Relaxed structures from a DFT study of Hf on Ge's site at the 30° Shockley partial in Ge (Fd-3m)

They can include metastable forms and reference structures, such as a clean host or a free molecule. Learned potentials proposed many of the starting structures, and made any amorphous part.

The defect in the dipole's cell (Ge575Hf), relaxed in r2SCAN:
576
Lattice="21.4749 -19.7064 0.976 20.3655 19.7064 -0.8394 0 0 16.0607" pbc="T T T"
Ge 12.512 9.421 -0.336
Ge 28.78 10.236 -0.272
Ge 17.225 6.146 -0.161
Ge 26.503 6.956 -0.18
Ge 26.476 9.406 -0.195
Ge 14.851 10.236 -0.218
Ge 14.872 12.707 -0.201
Ge 17.28 3.688 -0.089
Ge 24.256 3.682 -0.067
Ge 24.196 6.136 -0.128
Ge 19.547 6.959 -0.13
Ge 19.525 9.417 -0.15
Ge 21.845 10.233 -0.145
Ge 21.85 12.692 -0.118
Ge 17.211 13.521 -0.128
Ge 24.166 13.511 -0.144
Ge 17.265 15.986 -0.056
Ge 24.202 15.968 -0.08
Ge 21.951 2.86 -0.043
Ge 19.608 16.807 -0.027
Ge 19.753 -0.414 0.094
Ge 15.198 0.405 0.078
Ge 22.054 0.405 0.078
Ge 19.893 -2.868 0.197
Ge 12.934 -0.43 0.156
Ge 12.969 -2.901 0.287
Ge 26.913 -2.856 0.285
Ge 29.325 -6.953 0.43
Ge 10.747 -6.303 0.458
Ge 31.656 -6.096 0.53
Ge 10.74 -3.896 0.458
Ge 31.674 -3.602 0.476
Ge 8.414 -7.035 0.587
Ge 6.138 -2.896 0.7
Ge 34.045 -2.823 0.816
Ge 6.2 -0.411 0.872
Ge 3.943 0.427 0.969
Ge 41.259 -0.426 1.118
Ge 33.966 -0.324 1.095
Ge 38.964 0.424 1.166
Ge 4.23 2.885 1.198
Ge 6.6 3.685 1.28
Ge 6.647 6.152 1.368
Ge 34.586 3.843 1.458
Ge 34.61 6.264 1.514
Ge 32.36 2.859 1.56
Ge 8.996 6.937 1.581
Ge 11.343 10.266 1.643
Ge 13.712 6.136 1.749
Ge 29.979 6.973 1.688
Ge 29.956 9.423 1.706
Ge 9.597 -0.654 1.793
Ge 11.435 2.809 1.754
Ge 13.755 3.67 1.835
Ge 27.676 6.143 1.816
Ge 16.04 6.96 1.83
Ge 16.027 9.424 1.804
Ge 25.316 10.223 1.82
Ge 25.313 12.674 1.843
Ge 18.462 2.863 1.943
Ge 25.43 2.861 1.942
Ge 20.775 3.68 1.95
Ge 27.726 3.69 1.879
Ge 20.716 6.137 1.887
Ge 23.029 6.953 1.877
Ge 23.003 9.408 1.859
Ge 18.357 10.237 1.853
Ge 18.37 12.7 1.879
Ge 20.698 13.516 1.898
Ge 25.572 0.406 2.044
Ge 20.747 15.975 1.969
Ge 23.071 16.804 1.951
Ge 16.289 -0.419 2.138
Ge 23.267 -0.417 2.072
Ge 11.746 0.382 2.135
Ge 18.59 0.408 2.097
Ge 18.757 -16.809 2.181
Ge 21.084 -15.984 2.165
Ge 21.137 -13.524 2.243
Ge 21.074 -3.685 2.214
Ge 16.422 -2.875 2.228
Ge 23.388 -2.87 2.222
Ge 30.388 -0.326 2.151
Ge 16.549 -12.659 2.292
Ge 23.465 -12.706 2.261
Ge 16.537 -10.215 2.326
Ge 23.484 -10.243 2.295
Ge 18.847 -9.405 2.289
Ge 25.814 -9.428 2.346
Ge 18.82 -6.953 2.279
Ge 25.807 -6.961 2.329
Ge 14.173 -6.165 2.346
Ge 21.132 -6.139 2.27
Ge 14.129 -3.71 2.292
Ge 28.11 -3.665 2.333
Ge 28.139 -6.137 2.412
Ge 9.58 -3.01 2.432
Ge 30.44 -2.8 2.424
Ge 30.49 -10.284 2.513
Ge 11.898 -9.46 2.452
Ge 11.882 -7.021 2.478
Ge 32.83 -6.955 2.574
Ge 7.255 -6.22 2.608
Ge 7.275 -3.781 2.651
Ge 35.174 -6.159 2.766
Ge 35.207 -3.688 2.829
Ge 7.573 0.373 2.798
Ge 37.565 -2.896 2.933
Ge 2.828 -0.43 2.968
Ge 0.546 0.418 3.022
Ge 37.75 -0.423 3.137
Hf 32.634 0.782 3.127
Ge 35.462 0.504 3.157
Ge 7.8 2.821 3.27
Ge 35.681 2.975 3.444
Ge 31.154 3.726 3.623
Ge 10.176 6.079 3.626
Ge 33.445 7.007 3.555
Ge 10.172 3.582 3.687
Ge 31.144 6.182 3.678
Ge 12.511 6.937 3.728
Ge 12.513 9.422 3.681
Ge 28.79 10.233 3.728
Ge 26.511 6.96 3.828
Ge 26.481 9.412 3.816
Ge 14.848 10.246 3.797
Ge 14.863 12.722 3.816
Ge 14.952 2.854 3.887
Ge 28.876 2.852 3.882
Ge 17.275 3.679 3.928
Ge 24.258 3.681 3.942
Ge 17.219 6.14 3.855
Ge 24.203 6.136 3.882
Ge 19.543 6.956 3.885
Ge 19.524 9.416 3.863
Ge 21.846 10.233 3.869
Ge 21.857 12.692 3.893
Ge 17.204 13.524 3.884
Ge 24.177 13.511 3.866
Ge 24.222 15.971 3.929
Ge 28.943 0.386 4.007
Ge 21.955 2.86 3.967
Ge 17.255 15.988 3.962
Ge 19.594 16.809 3.986
Ge 19.798 -0.414 4.094
Ge 26.661 -0.423 4.1
Ge 15.076 0.402 4.125
Ge 22.098 0.405 4.073
Ge 22.218 -16.817 4.163
Ge 17.645 -15.961 4.22
Ge 24.558 -15.988 4.19
Ge 17.595 -3.694 4.235
Ge 19.899 -2.869 4.209
Ge 12.768 -0.455 4.233
Ge 17.671 -13.504 4.288
Ge 24.618 -13.527 4.272
Ge 19.989 -12.695 4.261
Ge 26.958 -12.718 4.34
Ge 19.995 -10.237 4.294
Ge 15.367 -9.425 4.347
Ge 22.315 -9.425 4.3
Ge 15.344 -6.973 4.341
Ge 22.294 -6.967 4.288
Ge 24.616 -6.156 4.319
Ge 17.651 -6.149 4.288
Ge 24.562 -3.698 4.253
Ge 12.971 -2.902 4.309
Ge 26.878 -2.871 4.297
Ge 13.063 -10.266 4.43
Ge 26.983 -10.248 4.368
Ge 29.328 -6.955 4.448
Ge 29.322 -9.438 4.492
Ge 10.699 -6.173 4.482
Ge 10.683 -3.71 4.489
Ge 31.661 -3.62 4.491
Ge 8.407 -7.025 4.596
Ge 31.666 -6.109 4.551
Ge 6.182 -2.929 4.704
Ge 34.044 -2.866 4.846
Ge 6.395 -0.461 4.819
Ge 4.093 0.406 4.933
Ge 41.189 -0.421 5.126
Ge 34.338 -0.413 5.222
Ge 38.891 0.427 5.194
Ge 4.253 2.875 5.201
Ge 6.614 3.677 5.274
Ge 6.656 6.148 5.372
Ge 34.56 3.791 5.495
Ge 34.587 6.226 5.552
Ge 9.002 6.937 5.591
Ge 32.276 2.946 5.653
Ge 29.97 6.977 5.709
Ge 29.951 9.425 5.714
Ge 11.346 10.268 5.661
Ge 11.405 2.792 5.785
Ge 13.702 6.123 5.769
Ge 27.668 6.145 5.83
Ge 16.034 6.952 5.844
Ge 16.025 9.419 5.815
Ge 25.315 10.22 5.834
Ge 13.74 3.652 5.856
Ge 27.715 3.692 5.883
Ge 20.719 6.136 5.898
Ge 23.032 6.952 5.887
Ge 23.003 9.406 5.872
Ge 18.356 10.235 5.865
Ge 18.373 12.698 5.887
Ge 25.308 12.67 5.862
Ge 20.702 13.517 5.906
Ge 30.156 -0.391 6.014
Ge 18.467 2.863 5.955
Ge 25.419 2.862 5.958
Ge 20.778 3.68 5.962
Ge 20.753 15.977 5.973
Ge 23.079 16.807 5.954
Ge 16.327 -0.42 6.104
Ge 23.227 -0.42 6.117
Ge 18.618 0.409 6.08
Ge 25.518 0.406 6.098
Ge 18.75 -16.811 6.209
Ge 21.078 -15.985 6.187
Ge 21.067 -3.691 6.232
Ge 16.427 -2.876 6.234
Ge 23.378 -2.874 6.24
Ge 21.132 -13.525 6.261
Ge 16.531 -12.68 6.317
Ge 23.458 -12.705 6.28
Ge 16.526 -10.231 6.346
Ge 23.478 -10.244 6.312
Ge 18.838 -9.416 6.308
Ge 18.811 -6.962 6.3
Ge 25.798 -6.969 6.344
Ge 21.124 -6.147 6.289
Ge 14.135 -3.713 6.313
Ge 28.086 -3.679 6.344
Ge 11.576 0.356 6.258
Ge 32.372 0.588 6.298
Ge 11.896 -9.464 6.44
Ge 25.809 -9.433 6.364
Ge 11.885 -7.027 6.44
Ge 14.178 -6.167 6.353
Ge 28.127 -6.146 6.425
Ge 30.41 -2.821 6.422
Ge 30.493 -10.283 6.528
Ge 32.834 -6.953 6.598
Ge 7.248 -6.227 6.628
Ge 9.548 -3 6.58
Ge 7.253 -3.79 6.699
Ge 35.176 -6.147 6.794
Ge 35.218 -3.67 6.883
Ge 2.875 -0.423 6.916
Ge 7.39 0.412 6.92
Ge 37.587 -2.882 6.96
Ge 0.582 0.417 6.981
Ge 37.778 -0.417 7.216
Ge 9.527 -0.647 7.254
Ge 35.483 0.439 7.309
Ge 7.763 2.844 7.302
Ge 35.657 2.911 7.464
Ge 10.167 6.083 7.645
Ge 33.422 7.022 7.582
Ge 10.153 3.589 7.708
Ge 31.124 3.758 7.701
Ge 31.118 6.201 7.714
Ge 12.506 6.937 7.745
Ge 12.514 9.42 7.695
Ge 28.779 10.236 7.735
Ge 26.502 6.957 7.844
Ge 26.475 9.407 7.831
Ge 14.852 10.239 7.809
Ge 14.877 12.712 7.827
Ge 14.968 2.853 7.9
Ge 28.86 2.875 7.896
Ge 17.284 3.686 7.941
Ge 17.227 6.145 7.868
Ge 24.195 6.135 7.898
Ge 19.55 6.958 7.899
Ge 19.526 9.418 7.878
Ge 21.847 10.233 7.884
Ge 21.85 12.692 7.909
Ge 17.218 13.517 7.898
Ge 24.167 13.511 7.883
Ge 24.201 15.969 7.947
Ge 28.986 0.416 8.017
Ge 21.947 2.859 7.985
Ge 24.251 3.681 7.959
Ge 17.278 15.977 7.973
Ge 19.618 16.807 8
Ge 19.751 -0.416 8.125
Ge 26.702 -0.417 8.113
Ge 15.202 0.405 8.109
Ge 22.05 0.404 8.106
Ge 22.231 -16.819 8.171
Ge 17.612 -15.98 8.239
Ge 24.571 -15.993 8.193
Ge 19.891 -2.87 8.228
Ge 12.936 -0.43 8.187
Ge 17.663 -13.522 8.309
Ge 24.624 -13.531 8.279
Ge 19.982 -12.703 8.279
Ge 19.993 -10.244 8.31
Ge 22.313 -9.427 8.317
Ge 22.294 -6.968 8.304
Ge 24.616 -6.155 8.334
Ge 17.64 -6.146 8.306
Ge 17.588 -3.691 8.253
Ge 24.56 -3.696 8.27
Ge 12.97 -2.901 8.317
Ge 26.878 -2.87 8.313
Ge 26.965 -12.726 8.35
Ge 26.986 -10.254 8.381
Ge 13.05 -10.239 8.448
Ge 15.36 -9.423 8.364
Ge 15.334 -6.973 8.359
Ge 29.323 -9.437 8.506
Ge 29.325 -6.954 8.462
Ge 10.746 -6.302 8.488
Ge 10.739 -3.895 8.488
Ge 31.657 -3.597 8.506
Ge 8.412 -7.035 8.604
Ge 31.659 -6.093 8.563
Ge 6.138 -2.898 8.726
Ge 34.026 -2.822 8.886
Ge 6.192 -0.411 8.896
Ge 3.933 0.427 8.992
Ge 41.301 -0.428 9.133
Ge 39.024 0.418 9.19
Ge 4.23 2.884 9.227
Ge 34.25 -0.368 9.317
Ge 6.6 3.684 9.31
Ge 6.647 6.152 9.398
Ge 34.559 3.765 9.514
Ge 34.583 6.206 9.56
Ge 8.997 6.937 9.611
Ge 32.251 3.001 9.723
Ge 29.947 7.035 9.718
Ge 29.938 9.466 9.732
Ge 11.346 10.268 9.672
Ge 9.592 -0.652 9.821
Ge 11.434 2.809 9.784
Ge 13.713 6.135 9.779
Ge 27.666 6.154 9.847
Ge 16.03 9.423 9.831
Ge 13.756 3.669 9.865
Ge 27.709 3.699 9.907
Ge 20.718 6.137 9.918
Ge 16.042 6.958 9.858
Ge 23.033 6.952 9.908
Ge 23.005 9.407 9.889
Ge 18.359 10.236 9.883
Ge 25.317 10.223 9.85
Ge 18.375 12.697 9.91
Ge 25.312 12.674 9.872
Ge 20.701 13.515 9.928
Ge 18.465 2.863 9.976
Ge 25.416 2.865 9.975
Ge 20.779 3.68 9.983
Ge 20.752 15.974 9.999
Ge 23.075 16.803 9.981
Ge 23.236 -0.419 10.12
Ge 30.078 -0.396 10.081
Ge 18.597 0.409 10.133
Ge 25.525 0.409 10.098
Ge 18.767 -16.816 10.213
Ge 21.087 -15.984 10.194
Ge 21.068 -3.691 10.247
Ge 16.294 -0.417 10.171
Ge 11.743 0.382 10.165
Ge 21.14 -13.526 10.273
Ge 16.524 -12.684 10.33
Ge 23.466 -12.709 10.292
Ge 23.481 -10.247 10.326
Ge 18.836 -9.418 10.321
Ge 18.812 -6.963 10.311
Ge 21.125 -6.147 10.302
Ge 14.13 -3.707 10.323
Ge 16.424 -2.873 10.259
Ge 23.379 -2.873 10.256
Ge 16.525 -10.234 10.359
Ge 25.81 -9.434 10.376
Ge 25.797 -6.97 10.358
Ge 14.173 -6.16 10.376
Ge 28.125 -6.149 10.441
Ge 28.081 -3.683 10.362
Ge 30.401 -2.823 10.443
Ge 32.236 0.644 10.365
Ge 30.492 -10.283 10.544
Ge 11.895 -9.453 10.486
Ge 11.882 -7.016 10.509
Ge 9.578 -3.009 10.46
Ge 32.84 -6.951 10.603
Ge 7.255 -6.224 10.634
Ge 7.274 -3.783 10.678
Ge 35.188 -6.159 10.799
Ge 7.564 0.372 10.826
Ge 35.234 -3.69 10.871
Ge 37.605 -2.894 10.962
Ge 2.834 -0.43 11.001
Ge 0.555 0.417 11.059
Ge 37.894 -0.436 11.18
Ge 35.638 0.399 11.249
Ge 7.798 2.819 11.3
Ge 35.7 2.882 11.463
Ge 33.432 7.014 11.59
Ge 10.171 3.58 11.717
Ge 31.104 3.887 11.706
Ge 10.175 6.077 11.656
Ge 31.096 6.293 11.72
Ge 12.514 9.421 11.71
Ge 12.51 6.936 11.758
Ge 14.851 10.237 11.825
Ge 28.785 10.248 11.768
Ge 14.872 12.708 11.843
Ge 14.952 2.855 11.918
Ge 28.878 2.888 11.908
Ge 17.22 6.141 11.886
Ge 24.203 6.138 11.918
Ge 19.544 6.956 11.916
Ge 26.509 6.964 11.865
Ge 19.525 9.417 11.895
Ge 26.479 9.416 11.851
Ge 21.847 10.233 11.9
Ge 21.858 12.693 11.925
Ge 17.211 13.516 11.919
Ge 24.178 13.511 11.899
Ge 21.958 2.862 12.006
Ge 17.275 3.68 11.959
Ge 24.263 3.682 11.983
Ge 17.267 15.978 11.994
Ge 24.222 15.971 11.961
Ge 19.604 16.807 12.02
Ge 19.801 -0.411 12.139
Ge 26.653 -0.413 12.141
Ge 22.101 0.408 12.129
Ge 28.921 0.419 12.078
Ge 22.221 -16.817 12.193
Ge 17.634 -15.977 12.243
Ge 24.56 -15.988 12.22
Ge 19.9 -2.867 12.244
Ge 15.076 0.403 12.156
Ge 17.673 -13.52 12.315
Ge 24.621 -13.527 12.302
Ge 19.988 -12.699 12.289
Ge 19.995 -10.241 12.324
Ge 22.315 -9.425 12.33
Ge 22.294 -6.966 12.319
Ge 24.616 -6.153 12.349
Ge 17.653 -6.145 12.319
Ge 17.597 -3.692 12.267
Ge 24.564 -3.695 12.287
Ge 12.97 -2.9 12.338
Ge 26.879 -2.864 12.332
Ge 12.767 -0.453 12.263
Ge 26.96 -12.716 12.371
Ge 26.986 -10.246 12.398
Ge 15.368 -9.416 12.376
Ge 15.347 -6.967 12.371
Ge 13.07 -10.261 12.458
Ge 29.325 -9.434 12.521
Ge 29.334 -6.95 12.474
Ge 10.697 -6.166 12.511
Ge 10.681 -3.705 12.519
Ge 31.684 -3.6 12.512
Ge 8.403 -7.014 12.632
Ge 31.672 -6.094 12.571
Ge 6.183 -2.933 12.736
Ge 34.077 -2.853 12.88
Ge 6.393 -0.464 12.854
Ge 32.319 0.635 12.94
Ge 4.09 0.403 12.972
Ge 34.464 -0.417 13.238
Ge 41.227 -0.426 13.186
Ge 38.945 0.419 13.249
Ge 4.252 2.873 13.233
Ge 6.614 3.676 13.306
Ge 6.656 6.147 13.403
Ge 34.594 3.777 13.495
Ge 32.3 2.99 13.609
Ge 34.599 6.216 13.568
Ge 9.002 6.936 13.621
Ge 11.344 10.269 13.688
Ge 11.404 2.791 13.815
Ge 13.701 6.124 13.799
Ge 29.959 7.02 13.767
Ge 16.025 9.418 13.847
Ge 29.946 9.456 13.765
Ge 13.738 3.652 13.885
Ge 27.73 3.695 13.923
Ge 20.718 6.138 13.932
Ge 27.672 6.151 13.87
Ge 16.034 6.951 13.875
Ge 23.032 6.953 13.922
Ge 23.003 9.407 13.905
Ge 18.356 10.234 13.899
Ge 25.314 10.221 13.869
Ge 18.374 12.697 13.924
Ge 25.307 12.67 13.896
Ge 20.702 13.516 13.941
Ge 30.297 -0.356 14.009
Ge 18.466 2.865 13.988
Ge 25.434 2.863 14.001
Ge 20.778 3.682 13.996
Ge 20.754 15.976 14.009
Ge 23.08 16.806 13.99
Ge 16.324 -0.419 14.136
Ge 18.613 0.411 14.115
Ge 18.757 -16.815 14.231
Ge 21.081 -15.983 14.215
Ge 23.261 -0.413 14.17
Ge 25.568 0.41 14.165
Ge 21.137 -13.523 14.289
Ge 16.536 -12.676 14.336
Ge 23.462 -12.701 14.309
Ge 23.483 -10.239 14.341
Ge 18.842 -9.412 14.337
Ge 18.816 -6.958 14.33
Ge 21.129 -6.142 14.32
Ge 14.135 -3.71 14.343
Ge 21.074 -3.685 14.265
Ge 16.427 -2.874 14.265
Ge 23.387 -2.869 14.276
Ge 11.575 0.356 14.289
Ge 16.531 -10.226 14.372
Ge 25.814 -9.425 14.393
Ge 25.809 -6.959 14.372
Ge 14.178 -6.162 14.382
Ge 28.113 -3.66 14.372
Ge 30.447 -2.802 14.445
Ge 11.896 -9.453 14.465
Ge 11.885 -7.019 14.468
Ge 28.14 -6.133 14.451
Ge 30.493 -10.283 14.557
Ge 32.833 -6.95 14.623
Ge 9.547 -2.999 14.612
Ge 7.248 -6.227 14.668
Ge 7.253 -3.79 14.735
Ge 35.182 -6.17 14.82
Ge 35.224 -3.705 14.897
Ge 37.581 -2.893 14.982
Ge 2.88 -0.425 14.966
Ge 0.587 0.415 15.039
Ge 7.391 0.411 14.952
Ge 37.754 -0.424 15.238
Ge 9.528 -0.648 15.287
Ge 35.461 0.439 15.343
Ge 7.763 2.844 15.333
Ge 35.669 2.912 15.488
Ge 33.441 7.038 15.591
Ge 10.153 3.589 15.739
Ge 31.171 3.724 15.693
Ge 10.166 6.083 15.675
Ge 31.155 6.178 15.723
Ge 12.505 6.938 15.774
Ge 14.965 2.854 15.93
Ge 28.901 2.877 15.934
Ge 29.204 0.44 16.106
Ge 22.23 -16.818 16.203
Ge 24.57 -15.992 16.225
Ge 26.854 -0.399 16.153
Ge 17.621 -15.975 16.259
Ge 17.67 -13.515 16.329
Ge 24.624 -13.53 16.31
Ge 19.987 -12.697 16.306
Ge 19.999 -10.237 16.339
Ge 22.32 -9.419 16.346
Ge 22.306 -6.958 16.333
Ge 17.643 -6.142 16.335
Ge 17.589 -3.688 16.282
Ge 24.585 -3.68 16.3
Ge 26.965 -12.726 16.381
Ge 26.986 -10.253 16.411
Ge 15.366 -9.417 16.39
Ge 15.337 -6.969 16.387
Ge 24.631 -6.141 16.364
Ge 13.054 -10.227 16.467
Ge 29.323 -9.438 16.536
